Relaxed structures from a DFT study of tBuNH2 adsorbed on fluorinated α-Al2O3(0001), with 15.3 bridging F per nm²

They can include metastable forms and reference structures, such as a clean host or a free molecule. Learned potentials proposed many of the starting structures, and made any amorphous part.

A slab (Al42C4F42H11NO42), relaxed in r2SCAN+rVV10 with the first 28 atoms held:
142
Lattice="12.5758 0 0 -6.2879 10.891 0 0 0 27" pbc="T T F"
F 10.91 0.639 5
F 1.387 1.123 5.001
F 3.873 1.349 5.001
F 6.419 2.195 5.001
F 9.472 2.679 5
F -0.618 2.905 5
F 1.928 3.751 5
F 4.981 4.235 5
F 7.466 4.461 5
F -2.563 5.307 5
F 0.489 5.791 5
F 2.975 6.017 5
F 5.521 6.863 5
F -4.002 7.347 5
F -1.516 7.573 5
F 1.03 8.419 5.001
F 4.082 8.903 5
F 6.568 9.129 5
F -3.462 9.975 5
F -0.409 10.459 5
F 2.077 10.684 5
Al 5.391 1.038 5.824
Al 0.899 2.593 5.824
Al 8.984 4.149 5.824
Al 4.492 5.705 5.824
Al 0.001 7.261 5.824
Al -4.49 8.817 5.824
Al 3.594 10.373 5.824
Al 2.696 0.521 6.154
Al 10.781 2.075 6.152
Al 6.287 3.63 6.154
Al 1.799 5.185 6.153
Al -2.694 6.742 6.151
Al 5.391 8.298 6.151
Al 0.899 9.854 6.152
O 4.279 0.077 7.067
O 6.779 0.555 7.064
O 9.605 0.924 7.065
O -0.213 1.633 7.064
O 2.288 2.113 7.07
O 5.112 2.48 7.07
O 7.875 3.189 7.064
O 10.373 3.669 7.065
O 0.623 4.036 7.066
O 3.382 4.743 7.069
O 5.88 5.224 7.066
O 8.708 5.592 7.065
O -1.11 6.301 7.066
O 1.388 6.781 7.064
O 4.217 7.149 7.064
O 6.975 7.855 7.065
O -3.102 8.335 7.066
O -0.277 8.704 7.066
O 2.484 9.412 7.065
O 4.982 9.892 7.065
O -4.767 10.258 7.065
Al 0.001 0.002 7.878
Al 8.085 1.556 7.877
Al 3.594 3.112 7.906
Al -0.896 4.669 7.878
Al 7.188 6.223 7.878
Al 2.697 7.779 7.877
Al -1.796 9.337 7.879
Al 5.389 1.041 8.426
Al 0.904 2.594 8.426
Al 8.988 4.149 8.423
Al 4.491 5.703 8.426
Al 0.001 7.264 8.424
Al -4.492 8.816 8.424
Al 3.595 10.373 8.424
O 8.364 0.113 9.242
O 11.189 0.482 9.242
O 1.109 0.956 9.234
O 6.708 2.037 9.231
O 9.204 2.517 9.239
O -0.618 3.225 9.242
O 2.207 3.592 9.249
O 4.706 4.075 9.248
O 7.467 4.782 9.237
O -2.284 5.15 9.242
O 0.214 5.63 9.239
O 2.969 6.345 9.232
O 5.799 6.705 9.241
O 8.3 7.185 9.242
O -1.519 7.893 9.243
O 1.305 8.267 9.24
O 3.808 8.743 9.241
O 6.564 9.444 9.24
O -3.184 9.817 9.24
O -0.684 10.299 9.243
O 3.872 1.67 9.25
Al 6.294 3.628 10.145
Al 1.799 5.191 10.148
Al 2.693 0.519 10.151
Al 10.784 2.075 10.16
Al -2.693 6.743 10.162
Al 5.389 8.297 10.16
Al 0.899 9.858 10.161
Al 8.091 1.558 10.471
Al 3.6 3.114 10.536
Al -0.894 4.668 10.473
Al 7.188 6.223 10.472
Al 2.693 7.783 10.471
Al -1.796 9.339 10.474
Al -6.287 10.888 10.471
F 7.06 0.407 11.31
F 9.604 1.244 11.31
F -0.481 1.465 11.31
F 2.528 1.945 11.292
F 5.15 2.766 11.278
F 7.615 3.032 11.3
F -1.918 3.512 11.313
F 0.622 4.359 11.312
F 3.115 4.626 11.281
F 6.163 5.064 11.307
F 8.702 5.912 11.311
F -1.382 6.135 11.311
F 1.658 6.633 11.302
F 4.206 7.467 11.309
F 6.698 7.687 11.313
F -2.822 8.181 11.312
F -0.283 9.029 11.313
F 2.208 9.25 11.311
F 5.261 9.735 11.311
F -4.774 10.568 11.304
F -2.288 10.805 11.313
H 4.527 5.551 13.266
H 6.124 3.669 13.586
N 3.527 3.104 13.698
H 2.534 3.31 13.771
H 3.627 2.122 13.937
H 3.054 5.67 14.234
C 4.111 5.387 14.259
C 5.738 3.517 14.594
C 4.27 3.927 14.673
H 5.86 2.461 14.851
H 4.62 6.045 14.965
H 6.339 4.104 15.29
C 3.748 3.729 16.099
H 2.695 4.014 16.166
H 3.838 2.682 16.4
H 4.307 4.336 16.816

A slab (Al42C4F42H11NO42), relaxed in r2SCAN+rVV10 with the first 28 atoms held:
142
Lattice="12.5758 0 0 -6.2879 10.891 0 0 0 27" pbc="T T F"
F 10.91 0.639 5
F 1.387 1.123 5.001
F 3.873 1.349 5.001
F 6.419 2.195 5.001
F 9.472 2.679 5
F -0.618 2.905 5
F 1.928 3.751 5
F 4.981 4.235 5
F 7.466 4.461 5
F -2.563 5.307 5
F 0.489 5.791 5
F 2.975 6.017 5
F 5.521 6.863 5
F -4.002 7.347 5
F -1.516 7.573 5
F 1.03 8.419 5.001
F 4.082 8.903 5
F 6.568 9.129 5
F -3.462 9.975 5
F -0.409 10.459 5
F 2.077 10.684 5
Al 5.391 1.038 5.824
Al 0.899 2.593 5.824
Al 8.984 4.149 5.824
Al 4.492 5.705 5.824
Al 0.001 7.261 5.824
Al -4.49 8.817 5.824
Al 3.594 10.373 5.824
Al 2.696 0.519 6.152
Al 10.78 2.075 6.152
Al 6.289 3.633 6.154
Al 1.798 5.186 6.151
Al -2.696 6.741 6.153
Al 5.392 8.297 6.153
Al 0.899 9.854 6.152
O 4.28 0.075 7.066
O 6.778 0.555 7.066
O 9.604 0.925 7.066
O -0.212 1.632 7.065
O 2.287 2.112 7.066
O 5.113 2.479 7.065
O 7.872 3.188 7.066
O 10.371 3.667 7.064
O 0.622 4.036 7.065
O 3.38 4.744 7.064
O 5.88 5.225 7.07
O 8.706 5.592 7.069
O -1.109 6.3 7.065
O 1.389 6.78 7.066
O 4.216 7.148 7.066
O 6.975 7.855 7.069
O -3.103 8.335 7.066
O -0.276 8.704 7.066
O 2.482 9.412 7.066
O 4.981 9.892 7.064
O -4.766 10.26 7.065
Al 0.002 -0.001 7.878
Al 8.084 1.557 7.88
Al 3.594 3.113 7.878
Al -0.898 4.667 7.878
Al 7.187 6.224 7.904
Al 2.697 7.78 7.879
Al -1.796 9.334 7.879
Al 5.388 1.035 8.424
Al 0.899 2.593 8.425
Al 8.982 4.152 8.426
Al 4.496 5.705 8.426
Al 0.003 7.26 8.424
Al -4.492 8.813 8.426
Al 3.593 10.375 8.424
O 8.361 0.114 9.243
O 11.186 0.487 9.24
O 1.112 0.963 9.242
O 3.867 1.664 9.24
O 6.696 2.036 9.239
O 9.196 2.519 9.242
O -0.62 3.224 9.242
O 2.205 3.594 9.242
O 4.7 4.066 9.233
O 7.465 4.781 9.249
O -2.278 5.149 9.234
O 0.219 5.629 9.241
O 2.974 6.336 9.242
O 5.799 6.705 9.249
O 8.297 7.185 9.249
O -1.518 7.892 9.24
O 1.308 8.262 9.243
O 3.806 8.742 9.238
O 6.562 9.455 9.234
O -3.185 9.816 9.243
O -0.685 10.296 9.243
Al 6.285 3.628 10.149
Al 5.391 8.302 10.15
Al 2.694 0.516 10.161
Al 10.779 2.078 10.161
Al 1.8 5.186 10.161
Al -2.692 6.74 10.151
Al 0.899 9.854 10.162
Al -0.003 0.004 10.471
Al 8.084 1.558 10.475
Al 3.593 3.107 10.472
Al -0.893 4.669 10.472
Al 7.186 6.221 10.532
Al 2.697 7.78 10.474
Al -1.797 9.333 10.475
F 7.057 0.402 11.312
F 9.598 1.249 11.314
F -0.487 1.47 11.311
F 2.564 1.954 11.311
F 5.106 2.786 11.304
F 7.593 3.025 11.31
F -1.924 3.518 11.311
F 0.62 4.356 11.311
F 3.111 4.576 11.311
F 6.115 5.053 11.283
F 8.733 5.887 11.29
F -1.373 6.14 11.304
F 1.674 6.623 11.314
F 4.213 7.473 11.307
F 6.708 7.732 11.29
F -2.822 8.175 11.313
F -0.282 9.023 11.312
F 2.209 9.247 11.312
F 5.252 9.743 11.305
F -4.778 10.577 11.311
F -2.286 10.799 11.314
H 4.669 5.792 13.327
H 6.204 3.85 13.641
N 7.26 6.283 13.753
H 7.259 7.296 13.832
H 8.204 5.985 13.983
C 4.911 6.161 14.324
H 4.841 7.253 14.308
C 6.426 4.196 14.65
C 6.313 5.715 14.732
H 7.436 3.868 14.911
H 4.167 5.786 15.028
H 5.731 3.72 15.344
C 6.616 6.186 16.158
H 6.546 7.275 16.226
H 7.626 5.891 16.455
H 5.914 5.758 16.878

A slab (Al42C4F42H11NO42), relaxed in r2SCAN+rVV10 with the first 28 atoms held:
142
Lattice="12.5758 0 0 -6.2879 10.891 0 0 0 27" pbc="T T F"
F 10.91 0.639 5
F 1.387 1.123 5.001
F 3.873 1.349 5.001
F 6.419 2.195 5.001
F 9.472 2.679 5
F -0.618 2.905 5
F 1.928 3.751 5
F 4.981 4.235 5
F 7.466 4.461 5
F -2.563 5.307 5
F 0.489 5.791 5
F 2.975 6.017 5
F 5.521 6.863 5
F -4.002 7.347 5
F -1.516 7.573 5
F 1.03 8.419 5.001
F 4.082 8.903 5
F 6.568 9.129 5
F -3.462 9.975 5
F -0.409 10.459 5
F 2.077 10.684 5
Al 5.391 1.038 5.824
Al 0.899 2.593 5.824
Al 8.984 4.149 5.824
Al 4.492 5.705 5.824
Al 0.001 7.261 5.824
Al -4.49 8.817 5.824
Al 3.594 10.373 5.824
Al 2.696 0.519 6.152
Al 10.78 2.076 6.153
Al 6.289 3.631 6.152
Al 1.795 5.186 6.153
Al -2.692 6.741 6.153
Al 5.391 8.298 6.151
Al 0.899 9.854 6.152
O 4.28 0.076 7.066
O 6.778 0.556 7.065
O 9.604 0.923 7.065
O -0.212 1.632 7.066
O 2.287 2.111 7.064
O 5.113 2.48 7.065
O 7.872 3.189 7.064
O 10.372 3.669 7.069
O 0.621 4.035 7.069
O 3.383 4.744 7.064
O 5.881 5.224 7.066
O 8.707 5.592 7.066
O -1.109 6.299 7.069
O 1.389 6.779 7.066
O 4.216 7.148 7.065
O 6.974 7.856 7.065
O -3.104 8.337 7.064
O -0.275 8.704 7.064
O 2.483 9.411 7.066
O 4.981 9.891 7.066
O -4.768 10.26 7.066
Al 0 0.001 7.879
Al 8.085 1.557 7.878
Al 3.593 3.112 7.878
Al -0.898 4.668 7.904
Al 7.188 6.224 7.879
Al 2.696 7.778 7.879
Al -1.795 9.335 7.878
Al 5.39 1.037 8.425
Al 0.897 2.597 8.426
Al 8.987 4.149 8.426
Al 4.495 5.705 8.424
Al -0.001 7.258 8.426
Al -4.491 8.82 8.423
Al 3.592 10.371 8.424
O 8.359 0.109 9.24
O 11.188 0.481 9.239
O 1.111 0.963 9.243
O 3.871 1.668 9.242
O 6.696 2.038 9.242
O 9.192 2.511 9.234
O -0.62 3.226 9.249
O 2.213 3.593 9.234
O 4.71 4.073 9.24
O 7.465 4.78 9.242
O -2.286 5.148 9.248
O 0.213 5.629 9.248
O 2.974 6.337 9.238
O 5.8 6.706 9.243
O 8.297 7.186 9.238
O -1.523 7.9 9.232
O 1.306 8.26 9.242
O 3.807 8.74 9.243
O 6.565 9.449 9.243
O -3.187 9.822 9.24
O -0.684 10.298 9.242
Al -2.694 6.746 10.148
Al 2.694 0.522 10.161
Al 10.777 2.074 10.15
Al 6.292 3.63 10.161
Al 1.8 5.184 10.151
Al 5.391 8.298 10.162
Al 0.897 9.851 10.161
Al -0.001 0.002 10.474
Al 8.084 1.552 10.472
Al 3.598 3.113 10.471
Al -0.899 4.67 10.531
Al 7.189 6.224 10.475
Al 2.695 7.777 10.474
Al -1.799 9.339 10.471
F 7.056 0.398 11.311
F 9.598 1.232 11.304
F -0.491 1.469 11.312
F 2.567 1.962 11.311
F 5.111 2.799 11.311
F 7.602 3.02 11.311
F -1.963 3.498 11.289
F 0.647 4.329 11.29
F 3.118 4.583 11.305
F 6.164 5.068 11.313
F 8.706 5.915 11.309
F -1.375 6.182 11.282
F 1.671 6.619 11.308
F 4.21 7.466 11.312
F 6.702 7.691 11.311
F -2.835 8.189 11.303
F -0.287 9.021 11.31
F 2.205 9.243 11.314
F 5.261 9.737 11.312
F -4.775 10.584 11.313
F -2.283 10.806 11.311
H -0.059 7.072 13.343
H -2.512 6.675 13.598
N -0.891 4.572 13.758
H 0 4.093 13.855
H -1.605 3.883 13.977
H 1.106 6.233 14.375
C 0.114 6.693 14.35
C -2.345 6.308 14.611
C -0.961 5.678 14.732
H -3.125 5.577 14.842
H 0.116 7.533 15.047
H -2.451 7.143 15.306
C -0.734 5.191 16.166
H 0.251 4.726 16.263
H -1.488 4.45 16.445
H -0.79 6.015 16.882

A slab (Al42C4F42H11NO42), relaxed in r2SCAN+rVV10 with the first 28 atoms held:
142
Lattice="12.5758 0 0 -6.2879 10.891 0 0 0 27" pbc="T T F"
F 10.91 0.639 5
F 1.387 1.123 5.001
F 3.873 1.349 5.001
F 6.419 2.195 5.001
F 9.472 2.679 5
F -0.618 2.905 5
F 1.928 3.751 5
F 4.981 4.235 5
F 7.466 4.461 5
F -2.563 5.307 5
F 0.489 5.791 5
F 2.975 6.017 5
F 5.521 6.863 5
F -4.002 7.347 5
F -1.516 7.573 5
F 1.03 8.419 5.001
F 4.082 8.903 5
F 6.568 9.129 5
F -3.462 9.975 5
F -0.409 10.459 5
F 2.077 10.684 5
Al 5.391 1.038 5.824
Al 0.899 2.593 5.824
Al 8.984 4.149 5.824
Al 4.492 5.705 5.824
Al 0.001 7.261 5.824
Al -4.49 8.817 5.824
Al 3.594 10.373 5.824
Al 2.696 0.521 6.154
Al 10.78 2.075 6.151
Al 6.287 3.63 6.154
Al 1.799 5.185 6.153
Al -2.694 6.742 6.151
Al 5.39 8.298 6.151
Al 0.899 9.854 6.152
O 4.279 0.076 7.066
O 6.778 0.555 7.064
O 9.605 0.924 7.065
O -0.213 1.633 7.064
O 2.287 2.113 7.07
O 5.113 2.48 7.07
O 7.874 3.189 7.065
O 10.372 3.669 7.065
O 0.622 4.036 7.066
O 3.382 4.743 7.07
O 5.88 5.223 7.066
O 8.707 5.592 7.066
O -1.111 6.301 7.066
O 1.388 6.781 7.065
O 4.216 7.148 7.064
O 6.975 7.854 7.066
O -3.103 8.335 7.066
O -0.277 8.704 7.066
O 2.484 9.412 7.066
O 4.982 9.892 7.065
O -4.768 10.258 7.065
Al 0.001 0.001 7.878
Al 8.084 1.556 7.878
Al 3.594 3.112 7.906
Al -0.896 4.668 7.879
Al 7.187 6.223 7.879
Al 2.697 7.779 7.878
Al -1.797 9.336 7.879
Al 5.388 1.041 8.426
Al 0.903 2.594 8.426
Al 8.986 4.149 8.424
Al 4.49 5.702 8.427
Al 0 7.264 8.424
Al -4.493 8.815 8.424
Al 3.594 10.372 8.425
O 8.363 0.112 9.242
O 11.187 0.481 9.242
O 1.107 0.954 9.232
O 3.873 1.67 9.248
O 6.706 2.037 9.233
O 9.202 2.517 9.24
O -0.619 3.225 9.242
O 2.206 3.593 9.248
O 4.705 4.074 9.25
O 7.465 4.781 9.239
O -2.285 5.15 9.243
O 0.213 5.63 9.238
O 2.969 6.345 9.233
O 5.798 6.704 9.243
O 8.298 7.184 9.243
O -1.519 7.893 9.243
O 1.305 8.267 9.24
O 3.807 8.742 9.242
O 6.562 9.443 9.241
O -3.184 9.816 9.239
O -0.685 10.299 9.243
Al 2.692 0.517 10.148
Al 6.292 3.628 10.149
Al 1.799 5.191 10.148
Al 10.783 2.074 10.161
Al -2.694 6.742 10.162
Al 5.388 8.296 10.162
Al 0.898 9.857 10.161
Al 8.09 1.557 10.471
Al 3.592 3.114 10.535
Al -0.896 4.669 10.474
Al 7.185 6.221 10.475
Al 2.692 7.783 10.472
Al -1.797 9.338 10.474
Al 6.288 10.886 10.472
F 7.059 0.406 11.311
F 9.602 1.244 11.311
F -0.482 1.465 11.31
F 2.523 1.94 11.281
F 5.142 2.769 11.287
F 7.61 3.028 11.304
F -1.919 3.512 11.314
F 0.621 4.36 11.31
F 3.116 4.627 11.284
F 6.161 5.062 11.312
F 8.7 5.911 11.312
F -1.384 6.135 11.312
F 1.655 6.633 11.303
F 4.205 7.466 11.311
F 6.697 7.686 11.314
F -2.823 8.181 11.312
F -0.283 9.028 11.314
F 2.208 9.25 11.311
F 5.259 9.734 11.312
F -4.774 10.565 11.303
F -2.287 10.805 11.313
H 1.074 2.694 13.334
H 1.946 5.008 13.642
H 4.004 2.043 13.743
N 3.706 3.014 13.692
H 4.527 3.569 13.917
H 1.709 1.349 14.29
C 1.445 2.411 14.319
C 2.299 4.741 14.638
C 2.656 3.259 14.7
H 3.17 5.359 14.87
H 0.642 2.538 15.046
H 1.517 4.979 15.362
C 3.127 2.894 16.111
H 3.396 1.836 16.165
H 4.005 3.482 16.388
H 2.346 3.081 16.853
